Relaxed structures from a DFT study of interstitial F in amorphous In-Zn oxide (In:Zn = 1:2)

They can include metastable forms and reference structures, such as a clean host or a free molecule. Learned potentials proposed many of the starting structures, and made any amorphous part.

A periodic cell (FIn24O84Zn48, charge -1), relaxed in r2SCAN:
157
Lattice="12.6061 0 0 0 12.6061 0 0 0 12.6061" pbc="T T T"
O 4.729 4.517 0.062
Zn 4.86 8.269 0.208
Zn 4.245 12.485 0.219
O 12.57 8.351 0.291
Zn 1.25 11.882 0.448
In 8.081 9.946 0.461
O 9.548 5.035 0.594
Zn 11.749 6.636 0.586
O 10.244 10.244 0.567
In 11.848 1.527 0.934
O 12.513 4.894 0.852
Zn 8.077 3.817 0.994
O 4.25 1.753 1.096
Zn 2.534 2.684 1.148
O 6.081 9.518 1.052
Zn 8.711 0.652 1.468
In 8.637 6.778 1.497
O 1.227 1.226 1.623
O 1.881 7.119 1.731
O 7.489 2.172 1.812
O 7.142 5.387 1.879
O 0.769 10.668 1.853
O 7.846 11.511 1.936
In 5.039 5.037 2.047
O 4.793 7.176 2.008
O 10.64 0.16 2.108
O 10.664 2.767 2.106
Zn 1.416 5.262 2.075
Zn 0.727 8.721 2.068
Zn 11.379 10.95 2.058
O 4.085 11.87 2.089
Zn 5.892 11.188 2.225
O 2.931 4.165 2.408
O 10.636 6.772 2.363
In 11.003 4.688 2.541
O 8.187 8.445 2.723
Zn 2.491 11.085 2.806
Zn 4.422 1.078 2.913
Zn 3.184 7.53 3.11
In 6.16 8.349 3.119
Zn 8.726 10.317 3.311
Zn 1.339 1.076 3.579
Zn 10.69 1.472 3.6
O 0.206 4.888 3.641
O 10.699 9.989 3.628
O 5.3 3.844 3.723
O 2.966 9.398 3.663
In 6.912 2.398 3.828
Zn 10.981 8.059 3.763
O 5.943 10.274 3.925
O 0.362 8.207 3.973
O 3.075 1.745 4.226
O 5.705 0.737 4.355
O 8.961 1.684 4.418
O 1.374 11.764 4.381
O 12.375 1.733 4.535
O 2.817 6.167 4.532
In 3.305 3.932 4.607
Zn 0.863 6.454 4.669
O 10.323 4.486 4.84
O 5.318 7.822 5.011
In 1.318 9.736 5.102
Zn 4.34 9.7 5.106
O 8.615 10.861 5.141
In 12.361 3.715 5.424
Zn 6.396 11.521 5.383
Zn 9.085 0.127 5.509
O 7.26 3.335 5.682
O 10.525 7.903 5.695
Zn 0.141 0.025 5.78
Zn 9.24 3.164 5.768
Zn 9.667 6.08 5.779
In 10.464 10.144 5.829
In 3.833 0.699 5.917
O 1.762 3.619 6.093
O 4.417 11.354 6.172
In 3.791 6.879 6.271
O 2.734 8.81 6.338
O 10.878 12.548 6.322
O 4.326 4.654 6.446
O 0.167 5.812 6.379
O 7.873 6.498 6.391
In 6.376 5.064 6.471
O 12.46 10.267 6.533
Zn 6.707 8.092 6.603
O 7.497 0.021 6.661
O 1.827 0.506 6.797
O 6.5 9.902 6.951
Zn 11.613 7.146 7.19
In 7.042 1.867 7.406
O 11.96 2.795 7.405
O 4.877 1.674 7.468
O 9.158 2.499 7.588
O 5.507 6.864 7.595
Zn 7.973 10.955 7.597
Zn 1.264 2.182 7.669
Zn 10.639 1.203 7.84
O 10.208 5.81 7.755
In 1.468 5.046 7.852
O 9.84 10.311 7.9
Zn 4.963 10.528 7.998
O 6.534 3.89 8.242
O 2.695 6.701 8.157
Zn 2.064 8.659 8.178
Zn 8.604 6.594 8.44
Zn 2.193 12.135 8.432
In 4.441 3.562 8.484
Zn 10.942 4.133 8.483
O 0.038 8.044 8.57
In 11.989 10.085 8.622
O 2.388 3.441 8.791
O 8.013 8.265 9.135
O 3.939 9.089 9.082
O 1.421 10.432 9.12
F 6.67 11.487 9.134
O 3.974 11.8 9.19
O 1.397 1.023 9.439
O 12.565 4.91 9.421
In 4.537 7.14 9.423
O 7.218 1.483 9.573
O 10.78 0.498 9.705
Zn 5.242 0.589 9.659
Zn 9.089 9.699 9.655
In 7.87 3.514 9.778
O 4.528 5.139 9.998
Zn 12.595 6.808 10.051
O 9.909 3.732 10.157
O 7.996 5.695 10.198
O 4.482 2.291 10.331
Zn 2.567 2.148 10.419
O 10.946 9.921 10.416
Zn 12.546 0.839 10.536
In 3.094 10.368 10.574
Zn 7.571 0.045 10.912
Zn 10.128 2.003 10.922
Zn 7.547 7.594 10.857
O 8.373 10.859 11.135
O 1.609 6.113 11.245
Zn 9.677 5.411 11.264
O 11.087 6.744 11.29
O 5.688 7.276 11.301
Zn 3.215 4.918 11.441
Zn 6.058 5.309 11.386
In 0.31 4.303 11.454
In 10.363 11.669 11.536
O 11.938 2.466 11.653
O 5.826 0.317 11.786
O 7.153 3.629 11.78
O 2.123 3.314 11.917
O 2.697 11.946 11.868
Zn 10.84 8.712 11.987
O 3.211 8.854 12
O 9.173 0.79 12.102
In 5.525 2.421 12.205
O 12.212 12.436 12.184
Zn 1.804 7.647 12.418
O 8.685 8.018 12.376

A periodic cell (FIn24O84Zn48, charge -1), relaxed in HSE06:
157
Lattice="12.6061 0 0 0 12.6061 0 0 0 12.6061" pbc="T T T"
O 4.729 4.524 0.055
Zn 4.87 8.274 0.195
Zn 4.228 12.493 0.214
O 12.568 8.342 0.304
Zn 1.23 11.847 0.417
In 8.096 9.953 0.459
O 9.537 5.04 0.602
Zn 11.72 6.635 0.583
O 10.249 10.257 0.553
In 11.867 1.53 0.941
O 12.519 4.91 0.855
Zn 8.055 3.821 0.988
O 4.253 1.761 1.075
Zn 2.539 2.696 1.143
O 6.103 9.506 1.052
Zn 8.719 0.641 1.481
In 8.629 6.773 1.509
O 1.231 1.246 1.63
O 1.889 7.135 1.745
O 7.529 2.176 1.846
O 7.131 5.392 1.869
O 0.772 10.672 1.855
O 7.863 11.486 1.946
In 5.042 5.035 2.038
O 4.799 7.169 2.013
O 10.658 0.178 2.107
O 10.71 2.784 2.108
Zn 1.416 5.283 2.091
Zn 0.733 8.725 2.078
Zn 11.366 10.957 2.067
O 4.095 11.876 2.085
Zn 5.895 11.166 2.225
O 2.93 4.176 2.409
O 10.624 6.759 2.369
In 11.019 4.695 2.544
O 8.174 8.401 2.771
Zn 2.497 11.085 2.81
Zn 4.416 1.09 2.903
Zn 3.195 7.534 3.121
In 6.154 8.341 3.114
Zn 8.696 10.279 3.353
Zn 1.339 1.092 3.582
Zn 10.696 1.497 3.597
O 10.687 9.979 3.626
O 5.294 3.824 3.691
O 0.2 4.905 3.65
O 2.972 9.406 3.672
In 6.92 2.397 3.833
Zn 10.986 8.053 3.766
O 5.968 10.262 3.927
O 0.367 8.216 3.986
O 3.082 1.749 4.235
O 5.715 0.745 4.324
O 8.972 1.667 4.428
O 1.371 11.761 4.387
O 12.381 1.749 4.543
O 2.82 6.166 4.539
In 3.316 3.937 4.599
Zn 0.87 6.459 4.688
O 10.333 4.477 4.858
O 5.306 7.811 4.995
In 1.329 9.739 5.104
Zn 4.355 9.698 5.114
O 8.649 10.837 5.187
In 12.367 3.726 5.427
Zn 6.344 11.579 5.357
Zn 9.105 0.116 5.528
O 7.257 3.331 5.677
O 10.531 7.888 5.695
Zn 0.146 0.042 5.773
Zn 9.236 3.149 5.765
Zn 9.666 6.073 5.798
In 10.489 10.117 5.829
In 3.812 0.711 5.925
O 1.765 3.638 6.076
O 4.409 11.376 6.155
In 3.792 6.871 6.266
O 2.733 8.802 6.33
O 10.898 12.55 6.34
O 4.344 4.653 6.427
O 0.17 5.809 6.394
O 7.865 6.478 6.401
In 6.381 5.047 6.479
O 12.464 10.229 6.536
O 7.482 0.026 6.632
Zn 6.686 8.071 6.574
O 1.831 0.512 6.807
O 6.466 9.877 6.931
Zn 11.613 7.139 7.201
O 4.882 1.693 7.434
In 7.043 1.856 7.407
O 11.961 2.816 7.403
Zn 7.972 10.917 7.5
O 9.142 2.482 7.584
O 5.497 6.851 7.585
Zn 1.258 2.188 7.662
Zn 10.635 1.21 7.847
O 10.205 5.818 7.774
In 1.468 5.046 7.85
O 9.851 10.296 7.889
Zn 4.97 10.53 8.001
O 2.699 6.686 8.138
O 6.536 3.881 8.241
Zn 2.065 8.648 8.169
In 4.447 3.559 8.466
Zn 10.95 4.146 8.501
Zn 8.59 6.594 8.453
Zn 2.184 12.143 8.455
O 0.039 8.036 8.585
In 11.991 10.063 8.619
O 2.4 3.447 8.759
O 3.926 9.072 9.082
O 1.412 10.429 9.119
F 6.698 11.473 9.106
O 8.037 8.267 9.162
O 3.974 11.787 9.192
O 1.387 1.036 9.445
O 12.583 4.901 9.441
In 4.542 7.134 9.405
O 7.21 1.485 9.564
Zn 9.083 9.734 9.646
O 10.774 0.518 9.72
Zn 5.244 0.571 9.675
In 7.859 3.505 9.779
O 4.52 5.14 9.979
Zn 12.588 6.797 10.067
O 9.885 3.731 10.158
O 7.971 5.685 10.21
O 4.476 2.292 10.302
Zn 2.561 2.18 10.393
O 10.954 9.954 10.409
Zn 12.534 0.86 10.538
In 3.088 10.349 10.561
Zn 7.571 0.054 10.921
Zn 10.132 2.013 10.943
Zn 7.546 7.6 10.87
O 8.376 10.868 11.147
Zn 9.658 5.411 11.273
O 1.604 6.118 11.26
O 11.067 6.757 11.293
O 5.678 7.278 11.276
Zn 3.216 4.931 11.43
Zn 6.053 5.308 11.364
In 0.32 4.309 11.475
In 10.361 11.683 11.536
O 11.939 2.483 11.673
O 5.809 0.331 11.768
O 7.134 3.606 11.771
O 2.125 3.324 11.906
O 2.698 11.902 11.867
Zn 10.871 8.742 11.975
O 3.214 8.854 11.993
O 9.169 0.787 12.107
In 5.493 2.43 12.169
O 12.203 12.451 12.184
Zn 1.807 7.652 12.433
O 8.66 8.018 12.41
